Relaxed structures from a DFT study of interstitial H next to interstitial O in SiC (P63mc)

They can include metastable forms and reference structures, such as a clean host or a free molecule. Learned potentials proposed many of the starting structures, and made any amorphous part.

A periodic cell (C80HOSi80, charge +1), relaxed in HSE06:
162
Lattice="-6.1457 10.6446 0 7.6821 -2.6612 -10.0564 -12.2914 -5.3223 0" pbc="T T T"
Si -1.53 -2.658 -10.055
Si 1.541 -2.652 -10.05
Si 4.643 -2.6 -10.05
Si -9.213 -0.004 -10.053
Si -3.074 0.007 -10.054
Si 0.012 0 -10.049
Si 1.61 2.659 -10.043
Si 0.044 5.348 -10.037
Si -1.315 2.634 -9.93
Si -2.986 5.525 -9.932
C -6.143 -5.315 -8.175
C -3.068 -5.318 -8.175
C -7.674 -2.659 -8.172
C -4.601 -2.655 -8.175
C -1.532 -2.658 -8.171
C 1.539 -2.657 -8.166
C 4.615 -2.649 -8.168
C -9.214 0.001 -8.168
C -6.144 -0.001 -8.176
C -3.07 0.006 -8.174
C 0.004 0.004 -8.164
C 3.069 0.005 -8.177
C -10.752 2.664 -8.172
C -7.683 2.662 -8.176
C -4.573 2.683 -8.247
C 1.558 2.66 -8.156
C -6.142 5.322 -8.175
C 0.013 5.33 -8.158
C -1.483 2.654 -8.095
C -3.053 5.369 -8.097
Si -4.606 -6.207 -7.554
Si -6.14 -3.541 -7.552
Si 4.602 -0.881 -7.561
Si -6.146 1.774 -7.557
Si -3.051 1.774 -7.551
Si -4.602 4.454 -7.553
Si -3.069 -3.545 -7.546
Si 0.001 -3.544 -7.54
Si -7.682 -0.888 -7.538
Si -4.607 -0.885 -7.545
Si -1.533 -0.886 -7.539
Si 1.536 -0.885 -7.54
Si -9.22 1.773 -7.539
Si 0.039 1.762 -7.493
Si 3.087 1.774 -7.534
Si -7.682 4.436 -7.546
Si -1.513 4.449 -7.508
Si 1.548 4.435 -7.53
Si -3.068 7.134 -7.5
Si 0.004 7.107 -7.535
C -7.719 -6.225 -5.688
C -6.151 -3.55 -5.664
C -3.076 -3.549 -5.653
C -4.612 -0.886 -5.653
C 1.522 -0.891 -5.652
C -6.14 1.778 -5.665
C -3.076 1.779 -5.661
C -10.763 4.433 -5.665
C -7.685 4.434 -5.654
C -4.611 4.429 -5.663
C -9.216 -3.551 -5.644
C -10.753 -0.888 -5.642
C -7.683 -0.887 -5.648
C -1.542 -0.888 -5.648
C -12.296 1.777 -5.645
C -9.22 1.774 -5.649
C 0.012 1.768 -5.62
C -1.531 4.439 -5.632
C -6.152 7.094 -5.649
C -3.084 7.103 -5.628
Si -6.193 -5.347 -5.114
Si -4.615 -2.659 -5.05
Si -9.222 5.318 -5.051
Si -10.748 -2.661 -5.015
Si -7.683 -2.661 -5.031
Si -1.541 -2.663 -5.025
Si -12.287 0.003 -5.02
Si -9.218 0 -5.025
Si -6.147 0 -5.031
Si -3.076 0.003 -5.033
Si -0.005 -0.006 -5.017
Si 3.055 -0.007 -5.04
Si -10.757 2.661 -5.032
Si -7.684 2.661 -5.031
Si -4.607 2.662 -5.03
Si -1.533 2.661 -5.024
Si -6.146 5.32 -5.034
Si -3.076 5.321 -5.028
Si -4.62 7.985 -5.02
Si -1.548 7.98 -5.032
C -12.395 5.262 -3.262
C -9.254 -5.337 -3.156
C -13.854 2.64 -3.151
C -10.755 -2.662 -3.134
C -7.687 -2.666 -3.139
C -4.628 -2.687 -3.142
C -12.291 -0.001 -3.138
C -9.219 -0.001 -3.14
C -6.148 -0.007 -3.14
C -3.082 -0.001 -3.147
C -0.015 -0.007 -3.136
C -10.761 2.659 -3.14
C -7.688 2.662 -3.141
C -4.614 2.657 -3.146
C -1.54 2.66 -3.142
C -9.25 5.319 -3.142
C -6.152 5.315 -3.148
C -3.083 5.311 -3.146
C -7.692 7.977 -3.131
C -4.626 7.976 -3.138
Si -10.881 6.137 -2.774
Si -7.734 -4.448 -2.553
Si -10.774 -4.438 -2.515
Si -12.291 -1.774 -2.513
Si -9.221 -1.773 -2.51
Si -6.15 -1.783 -2.507
Si -3.073 -1.764 -2.506
Si -13.838 0.87 -2.519
Si -10.755 0.884 -2.511
Si -7.683 0.886 -2.513
Si -4.613 0.886 -2.513
Si -1.541 0.89 -2.512
Si -15.382 3.537 -2.517
Si -12.325 3.51 -2.55
Si -9.227 3.548 -2.507
Si -6.146 3.545 -2.513
Si -3.077 3.542 -2.514
Si -7.672 6.204 -2.505
Si -4.61 6.203 -2.512
Si -6.151 8.868 -2.504
H -9.622 6.862 -1.345
O -11.312 5.887 -1.101
C -10.775 -4.427 -0.626
C -12.278 -1.76 -0.623
C -9.205 -1.771 -0.621
C -6.119 -1.789 -0.608
C -13.824 0.863 -0.628
C -10.742 0.899 -0.622
C -7.676 0.89 -0.62
C -4.604 0.891 -0.621
C -1.518 0.923 -0.623
C -15.37 3.542 -0.625
C -12.336 3.486 -0.646
C -3.07 3.544 -0.624
C -9.216 3.579 -0.608
C -6.138 3.551 -0.622
C -13.905 6.199 -0.648
C -7.561 6.221 -0.602
C -4.568 6.209 -0.622
C -6.125 8.884 -0.617
C -9.148 8.966 -0.606
C -10.214 6.521 -0.498
Si -12.296 -5.31 0.001
Si -10.75 -2.655 -0.004
Si -7.679 -2.668 0.001
Si -13.814 -2.64 -0.003
Si -15.349 -0.012 -0.001
Si -12.278 0.006 -0.004
Si -13.859 2.615 -0.004
Si -4.607 2.663 -0.002
Si -12.51 5.196 -0.038
Si -15.42 5.314 -0.004

A periodic cell (C80HOSi80, charge -1), relaxed in HSE06:
162
Lattice="-6.1457 10.6446 0 7.6821 -2.6612 -10.0564 -12.2914 -5.3223 0" pbc="T T T"
Si -3.069 -5.324 -10.055
Si -4.608 -2.658 -10.054
Si 0.004 -0.003 -10.052
Si -3.071 5.326 -10.052
Si -6.147 -5.323 -10.049
Si -7.687 -2.652 -10.047
Si 4.612 -2.664 -10.049
Si 3.073 0.006 -10.049
Si -10.751 2.651 -10.047
Si 1.527 2.657 -10.049
Si -0.008 5.316 -10.047
C -8.886 0.194 -8.301
C -6.145 -5.321 -8.167
C -3.07 -5.319 -8.17
C -4.604 -2.661 -8.169
C -1.535 -2.666 -8.17
C 4.618 -2.657 -8.164
C -7.68 -2.638 -8.167
C 1.547 -2.647 -8.171
C -6.028 0.027 -8.185
C -3.042 -0.011 -8.174
C -0.003 -0.016 -8.169
C 3.083 0.011 -8.163
C -1.593 2.627 -8.208
C 1.514 2.58 -8.198
C -10.739 2.653 -8.167
C -4.6 2.678 -8.177
C -7.606 2.752 -8.186
C -3.089 5.326 -8.169
C -0.082 5.345 -8.197
C -6.131 5.357 -8.175
Si -7.535 -0.852 -7.574
Si -3.084 1.763 -7.553
Si -9.12 1.886 -7.576
Si -4.608 -6.212 -7.543
Si -6.147 -3.544 -7.543
Si -3.071 -3.55 -7.543
Si 0.013 -3.529 -7.543
Si -4.556 -0.888 -7.543
Si -1.52 -0.895 -7.541
Si 1.539 -0.874 -7.542
Si 4.607 -0.886 -7.54
Si -6.116 1.798 -7.546
Si -0.037 1.775 -7.527
Si 3.058 1.796 -7.535
Si -1.554 4.402 -7.527
Si -7.654 4.485 -7.544
Si -4.61 4.451 -7.544
Si -3.069 7.094 -7.542
Si 0.006 7.075 -7.535
O -9.778 -0.335 -7.369
Si 1.096 4.18 -7.32
H -0.147 3.462 -6.838
C -3.08 -3.554 -5.652
C -6.152 -3.548 -5.654
C -7.673 -0.877 -5.682
C -4.608 -0.889 -5.652
C -9.21 1.778 -5.685
C -6.146 1.778 -5.656
C -3.089 1.765 -5.655
C -10.761 4.431 -5.654
C -7.687 4.441 -5.653
C -7.687 -6.21 -5.649
C -9.237 -3.539 -5.64
C -1.546 -0.904 -5.646
C 1.534 -0.889 -5.646
C -0.031 1.717 -5.619
C -12.297 1.756 -5.64
C -4.63 4.437 -5.649
C -1.602 4.438 -5.62
C -6.147 7.1 -5.648
C -3.08 7.098 -5.646
C -10.884 -0.96 -5.453
Si -9.277 -0.033 -5.113
Si -6.149 -5.323 -5.036
Si -4.614 -2.661 -5.033
Si -1.544 -2.67 -5.027
Si -7.691 -2.649 -5.045
Si -6.15 0.004 -5.033
Si -3.075 -0.004 -5.027
Si -0.012 -0.029 -5.011
Si 3.069 0.007 -5.032
Si -10.753 2.647 -5.046
Si 1.493 2.613 -4.955
Si -7.685 2.657 -5.036
Si -4.614 2.662 -5.03
Si -1.555 2.65 -5.017
Si -9.225 5.318 -5.032
Si -6.156 5.325 -5.027
Si -3.105 5.328 -5.012
Si -0.065 5.31 -4.955
Si -4.609 7.986 -5.025
Si -1.536 7.979 -5.032
C -7.684 -2.653 -3.155
C -4.612 -2.66 -3.15
C -9.223 -0.003 -3.173
C -10.751 2.654 -3.156
C -7.682 2.658 -3.153
C -12.291 5.323 -3.152
C -9.218 -5.317 -3.147
C -10.764 -2.694 -3.085
C -12.325 0.008 -3.086
C -6.144 0.003 -3.148
C -3.074 -0.001 -3.141
C -0.004 -0.016 -3.124
C -13.824 2.661 -3.146
C -4.61 2.662 -3.144
C -1.545 2.656 -3.129
C -9.224 5.318 -3.147
C -6.153 5.322 -3.142
C -3.088 5.328 -3.125
C -7.688 7.976 -3.142
C -4.607 7.985 -3.136
Si -10.756 -4.455 -2.487
Si -7.678 -4.426 -2.526
Si -12.3 -1.78 -2.493
Si -9.223 -1.77 -2.52
Si -6.146 -1.769 -2.52
Si -3.077 -1.775 -2.514
Si -13.845 0.896 -2.487
Si -10.754 0.879 -2.52
Si -7.693 0.88 -2.528
Si -4.609 0.889 -2.512
Si -1.538 0.881 -2.504
Si -12.281 3.548 -2.525
Si -9.217 3.54 -2.523
Si -6.149 3.544 -2.515
Si -15.349 3.558 -2.526
Si -3.078 3.55 -2.505
Si -10.757 6.212 -2.521
Si -7.689 6.204 -2.51
Si -4.62 6.208 -2.506
Si -6.152 8.861 -2.505
C -10.749 -4.446 -0.604
C -12.293 -1.776 -0.607
C -9.216 -1.772 -0.624
C -6.139 -1.764 -0.629
C -13.832 0.898 -0.603
C -10.751 0.885 -0.624
C -7.68 0.886 -0.63
C -4.603 0.893 -0.62
C -1.532 0.885 -0.614
C -9.21 3.541 -0.637
C -6.144 3.545 -0.63
C -15.323 3.573 -0.646
C -12.267 3.557 -0.636
C -3.071 3.554 -0.614
C -13.811 6.227 -0.637
C -10.753 6.218 -0.636
C -7.689 6.204 -0.623
C -4.615 6.212 -0.618
C -9.219 8.873 -0.629
C -6.145 8.862 -0.618
Si -16.863 2.682 -0.06
Si -7.673 -2.646 -0.004
Si -9.214 0 -0.001
Si -6.142 0.007 -0.001
Si -13.795 2.676 -0.005
Si -10.739 2.659 -0.004
Si -15.337 5.344 -0.006
Si -12.281 5.333 -0.008
Si -9.231 5.313 -0.01

A periodic cell (C80HOSi80, charge +1), relaxed in DD-r2SCAN (15.1% exact exchange):
162
Lattice="-6.1389 10.6329 0 7.6736 -2.6582 -10.0476 -12.2778 -5.3164 0" pbc="T T T"
Si 0.004 -5.324 -10.046
Si -1.528 -2.654 -10.045
Si 1.54 -2.648 -10.041
Si 4.638 -2.597 -10.041
Si -9.203 -0.004 -10.044
Si -3.071 0.008 -10.045
Si 0.012 0 -10.04
Si 1.607 2.657 -10.034
Si 0.044 5.343 -10.028
Si -1.315 2.632 -9.921
Si -2.983 5.519 -9.923
C -6.136 -5.308 -8.168
C -3.064 -5.312 -8.168
C -7.666 -2.656 -8.165
C -4.596 -2.652 -8.168
C -1.53 -2.654 -8.163
C 1.538 -2.654 -8.158
C 4.61 -2.645 -8.161
C -9.203 0.001 -8.161
C -6.137 -0.001 -8.169
C -3.067 0.006 -8.167
C 0.005 0.004 -8.157
C 3.067 0.006 -8.169
C -10.74 2.662 -8.165
C -7.675 2.659 -8.169
C -4.568 2.68 -8.241
C -6.135 5.316 -8.168
C 0.013 5.324 -8.15
C -1.481 2.652 -8.089
C 1.556 2.657 -8.148
C -3.05 5.364 -8.091
Si 4.597 -0.88 -7.553
Si -6.139 1.773 -7.55
Si -4.601 -6.2 -7.547
Si -6.134 -3.537 -7.545
Si -3.065 -3.541 -7.539
Si 0.001 -3.54 -7.533
Si -7.673 -0.887 -7.531
Si -4.602 -0.884 -7.538
Si -1.531 -0.885 -7.532
Si 1.534 -0.884 -7.533
Si -9.21 1.771 -7.532
Si -3.047 1.772 -7.545
Si 0.039 1.76 -7.487
Si 3.084 1.772 -7.527
Si -7.674 4.432 -7.539
Si -4.596 4.449 -7.547
Si -1.511 4.445 -7.501
Si 1.546 4.43 -7.523
Si -3.065 7.127 -7.494
Si 0.004 7.1 -7.528
C -7.71 -6.218 -5.683
C -6.145 -3.546 -5.659
C -6.133 1.776 -5.659
C -3.072 1.777 -5.656
C -10.752 4.428 -5.66
C -4.606 4.425 -5.658
C -9.206 -3.547 -5.639
C -3.073 -3.545 -5.648
C -10.741 -0.887 -5.636
C -7.674 -0.886 -5.643
C -4.607 -0.885 -5.648
C -1.54 -0.886 -5.643
C 1.521 -0.89 -5.646
C -12.282 1.775 -5.64
C -9.21 1.772 -5.644
C 0.012 1.766 -5.615
C -7.676 4.429 -5.649
C -1.53 4.435 -5.627
C -6.145 7.086 -5.644
C -3.08 7.096 -5.624
Si -6.186 -5.341 -5.108
Si -10.736 -2.658 -5.01
Si -7.674 -2.658 -5.026
Si -4.61 -2.656 -5.045
Si -1.539 -2.659 -5.02
Si -12.273 0.003 -5.015
Si -9.208 0 -5.02
Si -6.14 0 -5.026
Si -3.072 0.004 -5.028
Si -0.005 -0.006 -5.013
Si 3.052 -0.007 -5.035
Si -10.745 2.658 -5.027
Si -7.675 2.658 -5.026
Si -4.602 2.659 -5.026
Si -1.531 2.659 -5.019
Si -9.212 5.312 -5.046
Si -6.139 5.314 -5.029
Si -3.073 5.316 -5.023
Si -4.615 7.976 -5.015
Si -1.546 7.972 -5.028
C -12.38 5.257 -3.259
C -9.243 -5.331 -3.153
C -10.743 -2.659 -3.131
C -7.679 -2.663 -3.136
C -4.623 -2.684 -3.139
C -12.278 0 -3.136
C -9.208 0 -3.137
C -6.141 -0.006 -3.137
C -3.078 0 -3.144
C -0.014 -0.007 -3.134
C -13.839 2.638 -3.149
C -10.749 2.657 -3.138
C -7.679 2.66 -3.138
C -4.609 2.654 -3.144
C -1.538 2.657 -3.139
C -9.24 5.314 -3.139
C -6.144 5.309 -3.145
C -3.079 5.306 -3.143
C -7.684 7.969 -3.128
C -4.62 7.967 -3.135
Si -10.869 6.13 -2.768
Si -7.725 -4.443 -2.55
Si -10.762 -4.433 -2.513
Si -12.278 -1.772 -2.51
Si -9.211 -1.771 -2.507
Si -6.143 -1.782 -2.505
Si -3.069 -1.761 -2.504
Si -13.822 0.87 -2.516
Si -10.743 0.883 -2.509
Si -7.675 0.885 -2.51
Si -4.607 0.886 -2.51
Si -1.539 0.889 -2.509
Si -15.365 3.533 -2.515
Si -12.312 3.507 -2.548
Si -9.217 3.545 -2.505
Si -6.139 3.541 -2.511
Si -3.073 3.539 -2.512
Si -7.663 6.197 -2.502
Si -4.605 6.196 -2.51
Si -6.144 8.859 -2.502
H -9.618 6.851 -1.338
O -11.302 5.879 -1.1
C -10.763 -4.422 -0.625
C -12.264 -1.758 -0.623
C -9.195 -1.769 -0.62
C -6.112 -1.787 -0.607
C -13.809 0.863 -0.627
C -10.73 0.898 -0.621
C -7.668 0.889 -0.619
C -4.599 0.89 -0.62
C -1.516 0.922 -0.622
C -15.354 3.538 -0.624
C -12.323 3.483 -0.645
C -6.131 3.548 -0.621
C -3.067 3.541 -0.623
C -9.206 3.576 -0.607
C -13.889 6.191 -0.647
C -7.554 6.214 -0.601
C -4.564 6.203 -0.621
C -6.118 8.875 -0.616
C -9.138 8.956 -0.605
C -10.203 6.514 -0.492
Si -12.282 -5.304 0.001
Si -10.738 -2.651 -0.003
Si -13.799 -2.638 -0.003
Si -15.332 -0.011 -0.001
Si -12.265 0.006 -0.003
Si -13.844 2.613 -0.004
Si -4.602 2.66 -0.002
Si -12.494 5.192 -0.04
Si -15.402 5.309 -0.003

A periodic cell (C80HOSi80, charge -1), relaxed in DD-r2SCAN (15.1% exact exchange):
162
Lattice="-6.1389 10.6329 0 7.6736 -2.6582 -10.0476 -12.2778 -5.3164 0" pbc="T T T"
Si -3.068 -5.32 -10.045
Si -7.68 -2.651 -10.038
Si -4.605 -2.657 -10.044
Si 4.605 -2.663 -10.04
Si 0.002 -0.004 -10.043
Si 3.067 0.004 -10.04
Si 6.135 -0.003 -10.039
Si 1.524 2.652 -10.039
Si -3.069 5.318 -10.042
Si -0.009 5.308 -10.038
Si 1.537 7.963 -10.038
C -8.874 0.194 -8.298
C -6.14 -5.317 -8.159
C -3.068 -5.315 -8.162
C -4.6 -2.66 -8.161
C -1.535 -2.664 -8.163
C 4.611 -2.656 -8.156
C -7.673 -2.637 -8.16
C 1.543 -2.647 -8.164
C -6.025 0.025 -8.177
C -3.041 -0.013 -8.166
C -0.005 -0.016 -8.161
C 3.077 0.009 -8.156
C -10.729 2.648 -8.16
C -1.595 2.621 -8.203
C 1.512 2.576 -8.192
C -7.601 2.746 -8.178
C -4.597 2.673 -8.17
C -6.126 5.349 -8.167
C -3.086 5.317 -8.161
C -0.083 5.338 -8.191
Si -7.531 -0.852 -7.568
Si -9.112 1.88 -7.569
Si -4.604 -6.207 -7.536
Si -6.142 -3.542 -7.535
Si -3.07 -3.548 -7.536
Si 0.011 -3.528 -7.536
Si -4.554 -0.888 -7.536
Si -1.521 -0.895 -7.534
Si 1.534 -0.875 -7.535
Si 4.6 -0.888 -7.533
Si -6.111 1.794 -7.54
Si -3.082 1.76 -7.546
Si -0.038 1.776 -7.519
Si 3.053 1.792 -7.529
Si -4.605 4.444 -7.537
Si -1.55 4.393 -7.52
Si -7.647 4.477 -7.537
Si -3.067 7.083 -7.535
Si 0.004 7.064 -7.529
O -9.773 -0.336 -7.366
Si 1.095 4.175 -7.317
H -0.145 3.458 -6.848
C -7.668 -0.878 -5.677
C -9.202 1.774 -5.679
C -6.141 1.774 -5.651
C -7.68 -6.205 -5.644
C -3.078 -3.552 -5.646
C -9.229 -3.537 -5.635
C -6.147 -3.546 -5.649
C -4.605 -0.89 -5.646
C -1.546 -0.905 -5.641
C 1.53 -0.89 -5.641
C -0.033 1.714 -5.612
C -12.286 1.752 -5.635
C -3.087 1.761 -5.649
C -10.751 4.424 -5.649
C -7.68 4.434 -5.648
C -4.626 4.43 -5.643
C -1.601 4.43 -5.613
C -6.143 7.09 -5.643
C -3.078 7.088 -5.641
C -10.874 -0.962 -5.45
Si -9.269 -0.035 -5.106
Si -6.144 -5.319 -5.031
Si -4.611 -2.66 -5.028
Si -1.544 -2.668 -5.023
Si -7.685 -2.648 -5.04
Si -6.145 0.002 -5.029
Si -3.074 -0.006 -5.022
Si -0.014 -0.03 -5.006
Si 3.063 0.005 -5.027
Si -10.743 2.642 -5.041
Si -1.556 2.645 -5.01
Si -7.679 2.652 -5.031
Si -4.611 2.657 -5.025
Si -9.217 5.31 -5.027
Si -6.15 5.317 -5.022
Si -3.102 5.32 -5.008
Si -4.606 7.975 -5.021
Si -1.536 7.968 -5.027
Si 1.489 2.61 -4.949
Si -0.065 5.301 -4.95
C -7.677 -2.652 -3.152
C -9.215 -0.005 -3.168
C -10.741 2.649 -3.153
C -9.209 -5.313 -3.144
C -10.754 -2.693 -3.082
C -4.609 -2.659 -3.147
C -12.313 0.006 -3.083
C -6.14 0.001 -3.145
C -3.073 -0.003 -3.138
C -0.006 -0.018 -3.121
C -13.81 2.656 -3.143
C -7.676 2.653 -3.15
C -4.607 2.657 -3.141
C -1.545 2.651 -3.124
C -12.28 5.316 -3.15
C -9.215 5.31 -3.144
C -6.148 5.314 -3.139
C -3.086 5.32 -3.123
C -7.681 7.966 -3.139
C -4.604 7.975 -3.133
Si -10.746 -4.452 -2.485
Si -7.671 -4.423 -2.523
Si -12.288 -1.78 -2.489
Si -9.215 -1.771 -2.516
Si -6.142 -1.769 -2.517
Si -3.075 -1.775 -2.511
Si -13.831 0.893 -2.485
Si -10.744 0.876 -2.516
Si -7.687 0.877 -2.525
Si -4.606 0.886 -2.51
Si -1.538 0.878 -2.501
Si -12.27 3.542 -2.522
Si -9.209 3.534 -2.52
Si -6.144 3.538 -2.513
Si -3.076 3.545 -2.502
Si -15.333 3.553 -2.524
Si -10.747 6.203 -2.518
Si -7.682 6.195 -2.507
Si -4.616 6.199 -2.504
Si -6.147 8.849 -2.503
C -10.739 -4.442 -0.603
C -12.282 -1.776 -0.605
C -9.207 -1.772 -0.622
C -6.134 -1.765 -0.628
C -13.818 0.896 -0.603
C -10.741 0.882 -0.622
C -7.674 0.884 -0.628
C -4.6 0.89 -0.619
C -1.532 0.882 -0.613
C -9.202 3.535 -0.636
C -6.139 3.539 -0.63
C -3.07 3.548 -0.613
C -15.307 3.567 -0.646
C -12.255 3.551 -0.635
C -13.798 6.218 -0.636
C -10.744 6.209 -0.636
C -7.683 6.195 -0.622
C -4.611 6.204 -0.618
C -9.211 8.862 -0.629
C -6.14 8.85 -0.618
Si -16.846 2.678 -0.061
Si -7.666 -2.645 -0.003
Si -9.206 -0.001 0
Si -6.137 0.005 -0.001
Si -13.782 2.671 -0.005
Si -10.729 2.654 -0.003
Si -15.322 5.336 -0.006
Si -12.269 5.325 -0.007
Si -9.223 5.305 -0.01

A periodic cell (C80HOSi80, charge +1), relaxed in r2SCAN:
162
Lattice="-6.1558 10.6621 0 7.6947 -2.6655 -10.0771 -12.3115 -5.3311 0" pbc="T T T"
Si -4.621 -7.984 -10.076
Si 0.004 -5.338 -10.075
Si -1.533 -2.662 -10.075
Si 1.544 -2.655 -10.07
Si 4.651 -2.604 -10.07
Si -9.228 -0.004 -10.073
Si -3.08 0.008 -10.074
Si 0.012 0 -10.069
Si 1.612 2.664 -10.063
Si 0.045 5.357 -10.057
Si -2.991 5.535 -9.952
Si -1.318 2.638 -9.949
C -4.581 2.687 -8.264
C -6.153 -5.323 -8.192
C -3.073 -5.327 -8.192
C -7.687 -2.663 -8.189
C -4.609 -2.659 -8.192
C -1.535 -2.662 -8.188
C 1.542 -2.661 -8.182
C 4.623 -2.652 -8.185
C -9.229 0.001 -8.185
C -6.155 -0.001 -8.193
C -3.075 0.006 -8.191
C 0.005 0.004 -8.181
C 3.075 0.006 -8.193
C -10.769 2.669 -8.189
C -7.696 2.666 -8.193
C 1.561 2.664 -8.173
C -6.152 5.331 -8.192
C 0.013 5.339 -8.174
C -1.485 2.659 -8.112
C -3.058 5.379 -8.115
Si -4.614 -6.217 -7.57
Si -3.074 -3.55 -7.562
Si -6.151 -3.546 -7.568
Si 0.001 -3.55 -7.555
Si -7.694 -0.889 -7.553
Si -4.615 -0.886 -7.561
Si -1.535 -0.887 -7.554
Si 1.539 -0.886 -7.555
Si 4.609 -0.882 -7.575
Si -9.235 1.776 -7.554
Si -6.157 1.777 -7.572
Si -3.056 1.777 -7.567
Si -7.695 4.444 -7.562
Si -4.609 4.462 -7.569
Si 0.004 7.119 -7.55
Si 0.039 1.765 -7.509
Si 3.092 1.777 -7.549
Si 1.55 4.442 -7.545
Si -1.516 4.457 -7.523
Si -3.073 7.146 -7.516
C -7.731 -6.235 -5.7
C -9.231 -3.557 -5.656
C -6.162 -3.556 -5.676
C -3.081 -3.554 -5.665
C -10.771 -0.889 -5.653
C -7.696 -0.888 -5.66
C -4.62 -0.887 -5.665
C -1.545 -0.889 -5.659
C 1.525 -0.892 -5.663
C -12.316 1.78 -5.657
C -9.235 1.777 -5.66
C -6.15 1.781 -5.676
C -3.081 1.782 -5.673
C -10.781 4.44 -5.677
C -7.697 4.441 -5.666
C -4.618 4.437 -5.674
C -6.162 7.106 -5.661
C 0.012 1.771 -5.632
C -1.534 4.447 -5.643
C -3.088 7.115 -5.64
Si -6.203 -5.356 -5.123
Si -4.623 -2.663 -5.06
Si -9.237 5.327 -5.061
Si -10.765 -2.665 -5.024
Si -7.695 -2.666 -5.041
Si -1.543 -2.667 -5.035
Si -12.307 0.003 -5.029
Si -9.233 0 -5.034
Si -6.157 -0.001 -5.04
Si -3.081 0.003 -5.042
Si -0.005 -0.005 -5.027
Si 3.06 -0.007 -5.05
Si -10.775 2.666 -5.042
Si -7.696 2.665 -5.041
Si -4.615 2.667 -5.041
Si -1.535 2.666 -5.034
Si -6.156 5.329 -5.043
Si -3.081 5.33 -5.037
Si -4.628 7.998 -5.03
Si -1.551 7.994 -5.042
C -12.415 5.272 -3.269
C -9.269 -5.345 -3.162
C -3.087 0 -3.154
C -13.877 2.645 -3.158
C -4.621 2.662 -3.153
C -6.161 5.324 -3.155
C -3.088 5.321 -3.152
C -10.772 -2.666 -3.141
C -7.7 -2.67 -3.146
C -4.636 -2.691 -3.149
C -12.312 0 -3.145
C -9.234 0 -3.146
C -6.158 -0.007 -3.147
C -0.014 -0.007 -3.143
C -10.779 2.664 -3.147
C -7.7 2.667 -3.147
C -1.542 2.664 -3.149
C -9.265 5.328 -3.149
C -7.704 7.991 -3.137
C -4.633 7.989 -3.144
Si -10.899 6.147 -2.779
Si -7.746 -4.455 -2.558
Si -12.345 3.516 -2.555
Si -10.791 -4.445 -2.52
Si -12.311 -1.776 -2.517
Si -9.236 -1.776 -2.514
Si -6.16 -1.787 -2.512
Si -3.077 -1.766 -2.511
Si -13.86 0.872 -2.523
Si -10.772 0.885 -2.516
Si -7.696 0.887 -2.518
Si -4.62 0.888 -2.518
Si -1.543 0.892 -2.517
Si -15.407 3.543 -2.522
Si -3.081 3.548 -2.519
Si -9.243 3.555 -2.512
Si -6.156 3.551 -2.518
Si -7.684 6.214 -2.51
Si -4.617 6.213 -2.517
Si -6.161 8.883 -2.509
H -9.645 6.87 -1.344
O -11.334 5.895 -1.105
C -10.792 -4.434 -0.627
C -12.298 -1.763 -0.625
C -9.22 -1.773 -0.622
C -6.129 -1.792 -0.609
C -13.847 0.865 -0.629
C -10.76 0.901 -0.623
C -7.689 0.892 -0.621
C -4.612 0.893 -0.622
C -1.521 0.925 -0.624
C -15.396 3.548 -0.626
C -12.357 3.492 -0.647
C -9.231 3.585 -0.609
C -6.148 3.557 -0.623
C -3.075 3.55 -0.625
C -13.928 6.208 -0.649
C -7.574 6.231 -0.603
C -4.577 6.22 -0.623
C -6.135 8.899 -0.618
C -9.163 8.982 -0.607
C -10.228 6.533 -0.491
Si -10.767 -2.659 -0.003
Si -13.837 -2.645 -0.003
Si -15.374 -0.011 0
Si -12.298 0.006 -0.003
Si -13.882 2.62 -0.004
Si -4.614 2.668 -0.001
Si -12.53 5.205 -0.038
Si -15.445 5.323 -0.003
